Relaxed structures: LaAgAs

In LaAgAs, every Ag atom was replaced by Cu, Zn or Au. Each began in the structure of LaAgAs, and the atoms and the lattice relaxed within its symmetry.

LaAgAs (P63/mmc), relaxed in PBEsol (our DFT code):
{"group": "P6_3/mmc", "cell": {"a": 4.411, "c": 8.169}, "sites": [["Ag", "2c", "1/3", "2/3", 0.25], ["As", "2d", "1/3", "2/3", 0.75], ["La", "2a", 0, 0, 0]]}

LaAgAs (P63/mmc), relaxed in LDA (VASP):
{"group": "P6_3/mmc", "cell": {"a": 4.373, "c": 8.119}, "sites": [["Ag", "2c", "1/3", "2/3", 0.25], ["As", "2d", "1/3", "2/3", 0.75], ["La", "2a", 0, 0, 0]]}

LaAgAs (P63/mmc), relaxed in optPBE-vdW (VASP):
{"group": "P6_3/mmc", "cell": {"a": 4.532, "c": 8.212}, "sites": [["Ag", "2c", "1/3", "2/3", 0.25], ["As", "2d", "1/3", "2/3", 0.75], ["La", "2a", 0, 0, 0]]}

LaAgAs (P63/mmc), relaxed in r2SCAN+D3(BJ) (VASP):
{"group": "P6_3/mmc", "cell": {"a": 4.424, "c": 8.279}, "sites": [["Ag", "2c", "1/3", "2/3", 0.25], ["As", "2d", "1/3", "2/3", 0.75], ["La", "2a", 0, 0, 0]]}

LaAgAs (P63/mmc), relaxed in HSE06 (our DFT code):
{"group": "P6_3/mmc", "cell": {"a": 4.437, "c": 8.387}, "sites": [["Ag", "2c", "1/3", "2/3", 0.25], ["As", "2d", "1/3", "2/3", 0.75], ["La", "2a", 0, 0, 0]]}

LaAgAs (P63/mmc), relaxed in HISS (our DFT code):
{"group": "P6_3/mmc", "cell": {"a": 4.429, "c": 8.408}, "sites": [["Ag", "2c", "1/3", "2/3", 0.25], ["As", "2d", "1/3", "2/3", 0.75], ["La", "2a", 0, 0, 0]]}

LaAgAs (P63/mmc), relaxed in optB88-vdW (CP2K):
{"group": "P6_3/mmc", "cell": {"a": 4.548, "c": 8.197}, "sites": [["Ag", "2c", "1/3", "2/3", 0.25], ["As", "2d", "1/3", "2/3", 0.75], ["La", "2a", 0, 0, 0]]}

LaCuAs (P63/mmc), relaxed in PBEsol (our DFT code):
{"group": "P6_3/mmc", "cell": {"a": 4.121, "c": 8.458}, "sites": [["As", "2d", "1/3", "2/3", 0.75], ["Cu", "2c", "1/3", "2/3", 0.25], ["La", "2a", 0, 0, 0]]}

LaCuAs (P63/mmc), relaxed in LDA (VASP):
{"group": "P6_3/mmc", "cell": {"a": 4.091, "c": 8.401}, "sites": [["As", "2d", "1/3", "2/3", 0.75], ["Cu", "2c", "1/3", "2/3", 0.25], ["La", "2a", 0, 0, 0]]}

LaCuAs (P63/mmc), relaxed in optPBE-vdW (VASP):
{"group": "P6_3/mmc", "cell": {"a": 4.21, "c": 8.592}, "sites": [["As", "2d", "1/3", "2/3", 0.75], ["Cu", "2c", "1/3", "2/3", 0.25], ["La", "2a", 0, 0, 0]]}

LaCuAs (P63/mmc), relaxed in r2SCAN+D3(BJ) (VASP):
{"group": "P6_3/mmc", "cell": {"a": 4.13, "c": 8.554}, "sites": [["As", "2d", "1/3", "2/3", 0.75], ["Cu", "2c", "1/3", "2/3", 0.25], ["La", "2a", 0, 0, 0]]}

LaCuAs (P63/mmc), relaxed in HSE06 (our DFT code):
{"group": "P6_3/mmc", "cell": {"a": 4.168, "c": 8.584}, "sites": [["As", "2d", "1/3", "2/3", 0.75], ["Cu", "2c", "1/3", "2/3", 0.25], ["La", "2a", 0, 0, 0]]}

LaCuAs (P63/mmc), relaxed in HISS (our DFT code):
{"group": "P6_3/mmc", "cell": {"a": 4.161, "c": 8.592}, "sites": [["As", "2d", "1/3", "2/3", 0.75], ["Cu", "2c", "1/3", "2/3", 0.25], ["La", "2a", 0, 0, 0]]}

LaZnAs (P63/mmc), relaxed in PBEsol (our DFT code):
{"group": "P6_3/mmc", "cell": {"a": 4.195, "c": 8.534}, "sites": [["As", "2d", "1/3", "2/3", 0.75], ["La", "2a", 0, 0, 0], ["Zn", "2c", "1/3", "2/3", 0.25]]}

LaZnAs (P63/mmc), relaxed in LDA (VASP):
{"group": "P6_3/mmc", "cell": {"a": 4.16, "c": 8.477}, "sites": [["As", "2d", "1/3", "2/3", 0.75], ["La", "2a", 0, 0, 0], ["Zn", "2c", "1/3", "2/3", 0.25]]}

LaZnAs (P63/mmc), relaxed in optPBE-vdW (VASP):
{"group": "P6_3/mmc", "cell": {"a": 4.321, "c": 8.633}, "sites": [["As", "2d", "1/3", "2/3", 0.75], ["La", "2a", 0, 0, 0], ["Zn", "2c", "1/3", "2/3", 0.25]]}

LaZnAs (P63/mmc), relaxed in r2SCAN+D3(BJ) (VASP):
{"group": "P6_3/mmc", "cell": {"a": 4.194, "c": 8.692}, "sites": [["As", "2d", "1/3", "2/3", 0.75], ["La", "2a", 0, 0, 0], ["Zn", "2c", "1/3", "2/3", 0.25]]}

LaZnAs (P63/mmc), relaxed in HSE06 (our DFT code):
{"group": "P6_3/mmc", "cell": {"a": 4.226, "c": 8.729}, "sites": [["As", "2d", "1/3", "2/3", 0.75], ["La", "2a", 0, 0, 0], ["Zn", "2c", "1/3", "2/3", 0.25]]}

LaZnAs (P63/mmc), relaxed in HISS (our DFT code):
{"group": "P6_3/mmc", "cell": {"a": 4.198, "c": 8.794}, "sites": [["As", "2d", "1/3", "2/3", 0.75], ["La", "2a", 0, 0, 0], ["Zn", "2c", "1/3", "2/3", 0.25]]}

LaZnAs (P63/mmc), relaxed in optB88-vdW (CP2K):
{"group": "P6_3/mmc", "cell": {"a": 4.328, "c": 8.636}, "sites": [["As", "2d", "1/3", "2/3", 0.75], ["La", "2a", 0, 0, 0], ["Zn", "2c", "1/3", "2/3", 0.25]]}

LaAuAs (P63/mmc), unstable to distortion according to a learned potential, relaxed in LDA (VASP):
{"group": "P6_3/mmc", "cell": {"a": 4.35, "c": 8.285}, "sites": [["As", "2d", "1/3", "2/3", 0.75], ["Au", "2c", "1/3", "2/3", 0.25], ["La", "2a", 0, 0, 0]]}

LaAuAs (P63/mmc), unstable to distortion according to a learned potential, relaxed in optPBE-vdW (VASP):
{"group": "P6_3/mmc", "cell": {"a": 4.512, "c": 8.334}, "sites": [["As", "2d", "1/3", "2/3", 0.75], ["Au", "2c", "1/3", "2/3", 0.25], ["La", "2a", 0, 0, 0]]}

LaAuAs (P63/mmc), unstable to distortion according to a learned potential, relaxed in r2SCAN+D3(BJ) (VASP):
{"group": "P6_3/mmc", "cell": {"a": 4.38, "c": 8.47}, "sites": [["As", "2d", "1/3", "2/3", 0.75], ["Au", "2c", "1/3", "2/3", 0.25], ["La", "2a", 0, 0, 0]]}

LaAuAs (P63/mmc), unstable to distortion according to a learned potential, relaxed in HISS (our DFT code):
{"group": "P6_3/mmc", "cell": {"a": 4.372, "c": 8.594}, "sites": [["As", "2d", "1/3", "2/3", 0.75], ["Au", "2c", "1/3", "2/3", 0.25], ["La", "2a", 0, 0, 0]]}

LaCuAs (P63/mmc), held on the lattice of LaAgAs, relaxed in r2SCAN (our DFT code):
{"group": "P6_3/mmc", "cell": {"a": 4.444, "c": 8.39}, "sites": [["As", "2d", "1/3", "2/3", 0.75], ["Cu", "2c", "1/3", "2/3", 0.25], ["La", "2a", 0, 0, 0]]}

LaCuAs (P63/mmc), held on the lattice of LaAgAs, relaxed in PBEsol (our DFT code):
{"group": "P6_3/mmc", "cell": {"a": 4.411, "c": 8.169}, "sites": [["As", "2d", "1/3", "2/3", 0.75], ["Cu", "2c", "1/3", "2/3", 0.25], ["La", "2a", 0, 0, 0]]}

LaCuAs (P63/mmc), held on the lattice of LaAgAs, relaxed in LDA (VASP):
{"group": "P6_3/mmc", "cell": {"a": 4.373, "c": 8.119}, "sites": [["As", "2d", "1/3", "2/3", 0.75], ["Cu", "2c", "1/3", "2/3", 0.25], ["La", "2a", 0, 0, 0]]}

LaCuAs (P63/mmc), held on the lattice of LaAgAs, relaxed in optPBE-vdW (VASP):
{"group": "P6_3/mmc", "cell": {"a": 4.532, "c": 8.212}, "sites": [["As", "2d", "1/3", "2/3", 0.75], ["Cu", "2c", "1/3", "2/3", 0.25], ["La", "2a", 0, 0, 0]]}

LaCuAs (P63/mmc), held on the lattice of LaAgAs, relaxed in r2SCAN+D3(BJ) (VASP):
{"group": "P6_3/mmc", "cell": {"a": 4.424, "c": 8.28}, "sites": [["As", "2d", "1/3", "2/3", 0.75], ["Cu", "2c", "1/3", "2/3", 0.25], ["La", "2a", 0, 0, 0]]}

LaCuAs (P63/mmc), held on the lattice of LaAgAs, relaxed in HSE06 (our DFT code):
{"group": "P6_3/mmc", "cell": {"a": 4.437, "c": 8.387}, "sites": [["As", "2d", "1/3", "2/3", 0.75], ["Cu", "2c", "1/3", "2/3", 0.25], ["La", "2a", 0, 0, 0]]}

LaCuAs (P63/mmc), held on the lattice of LaAgAs, relaxed in HISS (our DFT code):
{"group": "P6_3/mmc", "cell": {"a": 4.429, "c": 8.407}, "sites": [["As", "2d", "1/3", "2/3", 0.75], ["Cu", "2c", "1/3", "2/3", 0.25], ["La", "2a", 0, 0, 0]]}
